Relaxed structures: I4/mmm In(101) on F-43m ZnTe(111)B

7 cells of In(101) on 4 of ZnTe(111)B, with [3-1-3] along [10-1]; the film is strained by −1.6% and −2.2% in the plane and +3.3% along its normal. The learned potential PET-MAD placed the film on the substrate, for up to three pairs of terminations. DFT then relaxed up to 6 Å on each side of the interface, with the rest of the substrate held and the rest of the film rigid, and the same atoms of each slab alone.

The interface (35 In, 28 Te and 28 Zn atoms), relaxed in r2SCAN+rVV10:
91
Lattice="8.606 0 0 -4.303 7.453 0 0 0 50.4" pbc="T T F"
Zn -2.308 6.126 7.35
Zn 2.311 6.12 7.349
Te 4.305 0.005 7.438
Te -0.002 0.243 7.384
Zn 4.298 2.672 7.351
Te -1.947 3.61 7.38
Te 1.938 3.608 7.379
Zn 0.003 0.014 10.028
Zn -2.14 3.726 10.026
Zn 2.144 3.726 10.025
Zn 4.305 0.005 10.112
Te 4.303 4.972 10.923
Te 2.147 1.25 10.955
Te 6.461 1.249 10.953
Te 0 4.966 10.954
Zn 2.152 1.242 13.577
Zn 6.455 1.242 13.577
Zn 0 4.969 13.577
Zn 4.303 4.969 13.577
Te 0 2.484 14.455
Te 4.303 2.484 14.455
Te -2.151 6.211 14.455
Te 2.152 6.211 14.455
Zn 0 2.484 17.09
Zn 4.303 2.484 17.09
Zn -2.151 6.211 17.09
Zn 2.152 6.211 17.09
Te 0 0 17.969
Te 4.303 0 17.969
Te -2.151 3.726 17.969
Te 2.151 3.726 17.969
Zn 0 0 20.604
Zn 4.303 0 20.604
Zn -2.151 3.726 20.604
Zn 2.151 3.726 20.604
Te 2.152 1.242 21.482
Te 6.455 1.242 21.482
Te 0 4.969 21.482
Te 4.303 4.969 21.482
Zn 2.152 1.242 24.117
Zn 6.455 1.242 24.117
Zn 0 4.969 24.117
Zn 4.303 4.969 24.117
Te -0.007 2.482 25.001
Te 4.303 2.477 25.009
Te -2.148 6.207 24.973
Te 2.159 6.22 24.991
Zn -0.04 2.458 27.642
Zn -2.154 6.211 27.59
Zn 2.146 6.27 27.625
Zn 4.332 2.445 27.654
Te 2.141 3.744 28.414
Te 6.43 3.735 28.565
Te -0.015 7.419 28.584
Te -4.267 7.45 28.585
Zn 1.702 4.127 30.939
In -3.089 7.405 31.421
In -0.203 6.161 31.475
In 6.042 4.051 31.567
In 6.24 0.813 32.05
In 3.471 2.142 32.011
In 0.025 2.621 32.342
In 3.424 5.524 32.367
In 3.253 0.021 34.535
In 5.734 2.186 34.815
In 2.627 3.217 34.806
In -0.415 4.315 34.819
In 5.224 5.293 34.832
In 1.948 6.459 34.841
In 0.241 0.957 34.878
In 5.378 0.292 37.481
In 2.304 1.357 37.481
In -0.769 2.422 37.481
In 4.763 3.486 37.481
In 1.689 4.551 37.481
In -1.384 5.616 37.481
In 4.148 6.681 37.481
In 7.207 0.641 40.221
In 4.133 1.705 40.221
In 1.06 2.77 40.221
In -2.014 3.835 40.221
In 3.518 4.899 40.221
In 0.445 5.964 40.221
In -2.629 7.029 40.221
In 0.426 0.997 42.983
In 5.958 2.061 42.983
In 2.885 3.126 42.983
In -0.189 4.191 42.983
In 5.343 5.255 42.983
In 2.27 6.32 42.983
In -0.804 7.385 42.983

The slab of F-43m ZnTe(111)B alone (28 Te and 28 Zn atoms), relaxed in r2SCAN+rVV10:
56
Lattice="8.606 0 0 -4.303 7.453 0 0 0 34.56" pbc="T T F"
Zn 4.298 2.672 6.532
Zn -2.308 6.126 6.531
Zn 2.311 6.12 6.53
Te 4.305 0.005 6.619
Te -0.002 0.243 6.565
Te -1.947 3.61 6.561
Te 1.938 3.608 6.56
Zn 0.003 0.014 9.209
Zn -2.14 3.726 9.208
Zn 2.144 3.726 9.207
Zn 4.305 0.005 9.294
Te 2.147 1.25 10.136
Te 6.461 1.249 10.134
Te 0 4.966 10.135
Te 4.303 4.972 10.104
Zn 2.152 1.242 12.758
Zn 6.455 1.242 12.758
Zn 0 4.969 12.758
Zn 4.303 4.969 12.758
Te 0 2.484 13.637
Te 4.303 2.484 13.637
Te -2.151 6.211 13.637
Te 2.152 6.211 13.637
Zn 0 2.484 16.272
Zn 4.303 2.484 16.272
Zn -2.151 6.211 16.272
Zn 2.152 6.211 16.272
Te 0 0 17.15
Te 4.303 0 17.15
Te -2.151 3.726 17.15
Te 2.151 3.726 17.15
Zn 0 0 19.785
Zn 4.303 0 19.785
Zn -2.151 3.726 19.785
Zn 2.151 3.726 19.785
Te 2.152 1.242 20.663
Te 6.455 1.242 20.663
Te 0 4.969 20.663
Te 4.303 4.969 20.663
Zn 2.152 1.242 23.298
Zn 6.455 1.242 23.298
Zn 0 4.969 23.298
Zn 4.303 4.969 23.298
Te -2.15 6.21 24.097
Te 0.008 2.487 24.202
Te 4.296 2.488 24.203
Te 2.153 6.202 24.203
Zn -2.151 6.213 26.662
Zn 0.155 2.584 26.857
Zn 4.134 2.581 26.858
Zn 2.145 6.025 26.858
Zn 6.459 1.24 27.289
Te -2.16 3.783 27.866
Te -4.242 7.417 27.864
Te -0.052 7.432 27.868
Te 2.146 3.728 28.021

The strained slab of I4/mmm In(101) alone (35 In atoms), relaxed in r2SCAN+rVV10:
35
Lattice="8.606 0 0 -4.303 7.453 0 0 0 24" pbc="T T F"
In 6.731 0.851 6.66
In 3.657 1.916 6.659
In 0.584 2.98 6.662
In 6.116 4.045 6.661
In 3.042 5.11 6.66
In -0.032 6.175 6.661
In -3.105 7.239 6.661
In 3.116 0.056 9.344
In 0.043 1.12 9.344
In 5.575 2.184 9.344
In 2.502 3.251 9.344
In -0.572 4.315 9.345
In 4.961 5.379 9.344
In 1.887 6.444 9.344
In 5.016 0.379 11.988
In 1.943 1.444 11.988
In -1.131 2.508 11.988
In 4.402 3.573 11.988
In 1.328 4.638 11.988
In -1.745 5.702 11.988
In 3.787 6.767 11.988
In 6.846 0.727 14.728
In 3.772 1.792 14.728
In 0.699 2.857 14.728
In 6.231 3.921 14.728
In 3.157 4.986 14.728
In 0.084 6.051 14.728
In -2.99 7.115 14.728
In 3.138 0.018 17.491
In 0.064 1.083 17.491
In 5.597 2.148 17.491
In 2.523 3.212 17.491
In -0.55 4.277 17.491
In 4.982 5.342 17.491
In 1.909 6.407 17.491
